Relaxed point defects in Y4Ge2N (I4/mmm)

Each is one defect in a periodic cell, named by the atoms that it adds and removes. Nearby atoms may have rearranged, and its site needn't be the most stable one. Unless it was free, the lattice is the bulk crystal's, which may come from another functional.

One N vacancy (Ge14N6Y28), relaxed in r2SCAN:
48
Lattice="2.2883 6.8648 7.6258 -4.5765 -13.7296 0 13.7296 9.1531 0" pbc="T T T"
Y -2.295 -9.161 0
N -0.008 -9.15 0
Y 4.6 -6.863 0
Y 0.011 -6.844 0
Y 2.313 -4.56 0
N 4.623 -4.57 0
Y 6.919 -4.572 0
N 0.016 -4.524 0
Y 4.577 -2.288 0
Y 9.15 -2.344 0
Y 0.003 -2.233 0
N 9.137 -0.053 0
Y 2.235 -0.004 0
N 4.53 -0.006 0
Y 6.84 -0.016 0
Y 4.553 2.287 0
Y 9.143 2.268 0
Y 6.865 4.577 0
N 9.161 4.573 0
Y 11.448 4.585 0
Ge -2.288 -6.865 2.021
Ge 2.299 -6.861 2.102
Ge 2.27 -2.264 2.109
Ge 6.883 -2.312 2.109
Ge 2.263 2.257 2.111
Ge 6.854 2.285 2.102
Ge 11.466 6.896 2.111
Y 4.608 -4.588 2.581
Y 0.039 -4.524 2.571
Y 9.114 -0.053 2.571
Y 4.545 0.012 2.581
Y 4.612 4.566 2.574
Y 9.117 4.587 2.574
Y 0 0 2.794
Y -2.288 -6.865 4.832
Y 6.896 2.277 5.045
Y 6.833 6.876 5.045
Y 2.324 -2.298 5.052
Y 6.829 -2.278 5.052
Y 2.327 2.341 5.054
Y 11.403 6.812 5.054
Ge -0.025 -4.608 5.514
Ge 4.587 0.004 5.524
Ge 9.178 0.031 5.514
Ge 4.558 4.6 5.517
Ge 9.172 4.553 5.517
Ge 9.143 9.149 5.524
Ge 0 0 5.604
